Relaxed structures: I4/mmm Ba2ZrO4(001) on Pnma Ca2Ge(100)

5 cells of Ba2ZrO4(001) on 2 of Ca2Ge(100), with [120] along [001]; the film is strained by +3.2% and −3.8% in the plane and +0.5% along its normal. The learned potential PET-MAD placed the film on the substrate, for up to three pairs of terminations. DFT then relaxed up to 6 Å on each side of the interface, with the rest of the substrate held and the rest of the film rigid, and the same atoms of each slab alone.

The interface (30 Ba, 48 Ca, 24 Ge, 60 O and 15 Zr atoms), relaxed in r2SCAN+rVV10:
177
Lattice="0 8.9986 0 -9.6456 0 0 0 0 56" pbc="T T F"
Ca -8.441 7.314 7.197
Ca -3.619 7.314 7.197
Ca -8.445 3.648 7.67
Ca -3.622 3.648 7.67
Ge -6.031 5.561 8.292
Ge -1.208 5.561 8.292
Ge -8.44 0.964 8.764
Ge -3.617 0.964 8.764
Ca -6.027 8.479 9.39
Ca -1.205 8.479 9.39
Ca -6.025 2.901 10.277
Ca -1.202 2.901 10.277
Ca -8.438 6.122 10.643
Ca -3.615 6.122 10.643
Ca -8.441 0.69 11.731
Ca -3.618 0.69 11.731
Ge -8.44 3.572 12.437
Ge -3.617 3.572 12.437
Ge -6.029 8.071 12.384
Ge -1.206 8.071 12.384
Ca -6.029 5.186 13.14
Ca -1.206 5.186 13.14
Ca -6.029 1.605 14.174
Ca -1.206 1.605 14.174
Ca -8.44 7.394 14.455
Ca -3.617 7.394 14.455
Ca -8.44 3.813 15.489
Ca -3.617 3.813 15.489
Ge -8.44 0.927 16.245
Ge -3.617 0.927 16.245
Ge -6.029 5.427 16.192
Ge -1.206 5.427 16.192
Ca -6.029 8.312 16.947
Ca -1.206 8.312 16.947
Ca -6.029 2.895 17.982
Ca -1.206 2.895 17.982
Ca -8.44 6.104 18.263
Ca -3.617 6.104 18.263
Ca -8.44 0.687 19.297
Ca -3.617 0.687 19.297
Ge -6.029 8.071 19.999
Ge -1.206 8.071 19.999
Ge -8.44 3.572 20.053
Ge -3.617 3.572 20.053
Ca -6.029 5.186 20.755
Ca -1.206 5.186 20.755
Ca -6.029 1.605 21.789
Ca -1.206 1.605 21.789
Ca -8.44 7.394 22.07
Ca -3.617 7.394 22.07
Ca -8.44 3.813 23.105
Ca -3.617 3.813 23.105
Ge -6.029 5.427 23.807
Ge -1.206 5.427 23.807
Ge -8.418 0.941 23.904
Ge -3.632 0.952 23.962
Ca -6.015 8.298 24.589
Ca -1.224 8.331 24.738
Ca -5.847 2.893 25.505
Ca -1.309 2.945 25.642
Ca -8.393 5.997 25.853
Ca -3.866 5.99 25.95
Ca -8.205 0.825 26.938
Ca -3.802 0.49 27.354
Ge -6.018 7.593 27.573
Ge -3.575 3.423 27.716
Ge -8.731 3.809 27.845
Ge -1.068 8.306 27.774
Ca -6.077 4.348 28.815
Ca -1.978 5.608 28.803
Ca -1.015 2.058 28.98
Ca -8.378 7.075 29.003
Ba -7.014 1.18 31.105
O -6.169 3.997 31.093
O -2.256 5.712 31.091
O -8.094 7.395 31.149
O -0.745 2.132 31.182
Ba -5.157 6.814 31.161
O -4.261 0.355 31.274
Ba -3.446 2.988 31.284
Ba -1.501 8.424 31.318
Ba -9.1 4.689 31.361
O -9.126 0.308 33.127
O -8.147 2.984 33.154
Zr -6.216 3.942 33.225
O -4.284 4.814 33.221
Zr -8.149 7.518 33.245
O -6.229 8.399 33.239
Zr -4.295 0.326 33.329
O -5.295 2.118 33.252
Zr -0.454 2.087 33.284
O -1.372 3.921 33.336
O -7.243 5.687 33.323
Zr -2.353 5.704 33.254
O -0.45 6.625 33.27
O -3.341 7.501 33.265
O -2.375 1.208 33.426
Ba -7.193 1.227 35.241
Ba -5.261 6.611 35.249
Ba -3.36 3.042 35.268
Ba -9.103 4.812 35.252
Ba -1.368 8.384 35.272
O -4.386 0.309 35.437
O -0.33 2.083 35.384
O -6.206 3.915 35.357
O -2.39 5.72 35.374
O -8.195 7.559 35.372
O -7.187 1.218 37.881
O -3.329 3.018 37.881
O -9.116 4.818 37.881
O -5.258 6.617 37.881
O -1.399 8.417 37.881
Ba -4.292 0.319 38.009
Ba -0.434 2.119 38.009
Ba -6.221 3.918 38.009
Ba -2.363 5.718 38.009
Ba -8.15 7.518 38.009
O -9.114 0.317 40.006
Zr -7.186 1.219 40.005
O -2.366 1.219 40.003
O -5.256 2.116 40.006
O -8.153 3.018 40.003
Zr -3.328 3.019 40.005
O -1.398 3.916 40.006
Zr -9.116 4.819 40.005
O -4.295 4.818 40.003
O -7.185 5.716 40.006
Zr -5.257 6.619 40.005
O -0.437 6.618 40.003
O -3.327 7.515 40.006
O -6.224 8.417 40.003
Zr -1.399 8.418 40.005
Ba -4.292 0.319 42.001
Ba -0.434 2.119 42.001
Ba -6.221 3.919 42.001
Ba -2.363 5.719 42.001
Ba -8.15 7.518 42.001
O -7.187 1.219 42.13
O -3.329 3.019 42.13
O -9.116 4.819 42.13
O -5.258 6.619 42.13
O -1.399 8.418 42.13
O -4.301 0.322 44.606
O -0.442 2.122 44.606
O -6.23 3.922 44.606
O -2.371 5.722 44.606
O -8.159 7.521 44.606
Ba -7.188 1.22 44.741
Ba -3.329 3.02 44.741
Ba -9.117 4.819 44.741
Ba -5.259 6.619 44.741
Ba -1.4 8.419 44.741
O -9.142 0.309 46.739
O -5.284 2.108 46.739
O -1.426 3.908 46.739
O -7.213 5.708 46.739
O -3.355 7.508 46.739
Zr -4.294 0.321 46.76
O -2.371 1.212 46.767
Zr -0.436 2.121 46.76
O -8.158 3.011 46.767
Zr -6.223 3.92 46.76
O -4.3 4.811 46.767
Zr -2.365 5.72 46.76
O -0.442 6.611 46.767
Zr -8.152 7.52 46.76
O -6.229 8.411 46.767
Ba -7.18 1.222 48.718
Ba -3.322 3.022 48.718
Ba -9.109 4.821 48.718
Ba -5.251 6.621 48.718
Ba -1.393 8.421 48.718
O -4.305 0.318 48.829
O -0.446 2.118 48.829
O -6.234 3.918 48.829
O -2.376 5.717 48.829
O -8.163 7.517 48.829

The strained slab of I4/mmm Ba2ZrO4(001) alone (30 Ba, 60 O and 15 Zr atoms), relaxed in r2SCAN+rVV10:
105
Lattice="0 8.9986 0 -9.6456 0 0 0 0 30.72" pbc="T T F"
O -4.314 0.338 6.535
O -0.334 2.08 6.532
O -6.21 3.914 6.536
O -2.465 5.779 6.53
O -8.246 7.581 6.538
Ba -7.152 1.235 6.637
Ba -3.325 3.039 6.648
Ba -9.008 4.823 6.647
Ba -5.12 6.634 6.636
Ba -1.287 8.434 6.628
O -1.395 3.926 8.532
Zr -4.26 0.339 8.598
O -2.344 1.232 8.572
O -5.246 2.131 8.632
Zr -0.402 2.137 8.599
O -8.129 3.03 8.616
Zr -6.188 3.939 8.616
O -4.276 4.826 8.614
O -7.194 5.723 8.572
Zr -2.327 5.739 8.602
O -0.422 6.628 8.596
Zr -8.117 7.54 8.605
O -6.21 8.433 8.588
O -9.12 0.323 8.691
O -3.338 7.522 8.651
Ba -7.141 1.236 10.622
Ba -3.278 3.034 10.625
Ba -9.087 4.838 10.626
Ba -5.238 6.64 10.624
Ba -1.376 8.437 10.62
O -4.286 0.346 10.749
O -0.472 2.176 10.744
O -6.229 3.956 10.75
O -2.326 5.71 10.742
O -8.114 7.506 10.749
O -7.158 1.239 13.237
O -3.299 3.039 13.237
O -9.087 4.839 13.237
O -5.228 6.638 13.237
O -1.37 8.438 13.237
Ba -4.263 0.34 13.365
Ba -0.404 2.139 13.365
Ba -6.192 3.939 13.365
Ba -2.333 5.739 13.365
Ba -8.121 7.539 13.365
O -9.085 0.337 15.363
Zr -7.157 1.24 15.362
O -2.337 1.239 15.36
O -5.227 2.137 15.363
O -8.124 3.039 15.36
Zr -3.299 3.04 15.362
O -1.369 3.937 15.363
Zr -9.086 4.84 15.362
O -4.266 4.839 15.36
O -7.156 5.737 15.363
Zr -5.228 6.639 15.362
O -0.408 6.638 15.36
O -3.298 7.536 15.363
O -6.195 8.438 15.36
Zr -1.37 8.439 15.362
Ba -4.263 0.34 17.357
Ba -0.405 2.14 17.357
Ba -6.192 3.94 17.357
Ba -2.334 5.739 17.357
Ba -8.121 7.539 17.357
O -7.157 1.24 17.487
O -3.299 3.04 17.487
O -9.087 4.84 17.487
O -5.228 6.639 17.487
O -1.37 8.439 17.487
O -4.271 0.343 19.963
O -0.413 2.143 19.963
O -6.2 3.943 19.963
O -2.342 5.742 19.963
O -8.129 7.542 19.963
Ba -7.159 1.241 20.098
Ba -3.3 3.04 20.098
Ba -9.088 4.84 20.098
Ba -5.229 6.64 20.098
Ba -1.371 8.44 20.098
O -9.113 0.329 22.096
Zr -4.265 0.342 22.116
O -2.341 1.232 22.124
O -5.255 2.129 22.096
Zr -0.406 2.141 22.116
O -8.129 3.032 22.124
Zr -6.194 3.941 22.116
O -1.397 3.929 22.096
O -4.271 4.832 22.124
O -7.184 5.729 22.096
Zr -2.336 5.741 22.116
O -0.412 6.632 22.124
Zr -8.123 7.54 22.116
O -3.326 7.528 22.096
O -6.2 8.431 22.124
Ba -7.151 1.243 24.074
Ba -3.292 3.042 24.074
Ba -9.08 4.842 24.074
Ba -5.221 6.642 24.074
Ba -1.363 8.442 24.074
O -4.275 0.339 24.186
O -0.417 2.139 24.186
O -6.204 3.938 24.186
O -2.346 5.738 24.186
O -8.133 7.538 24.186
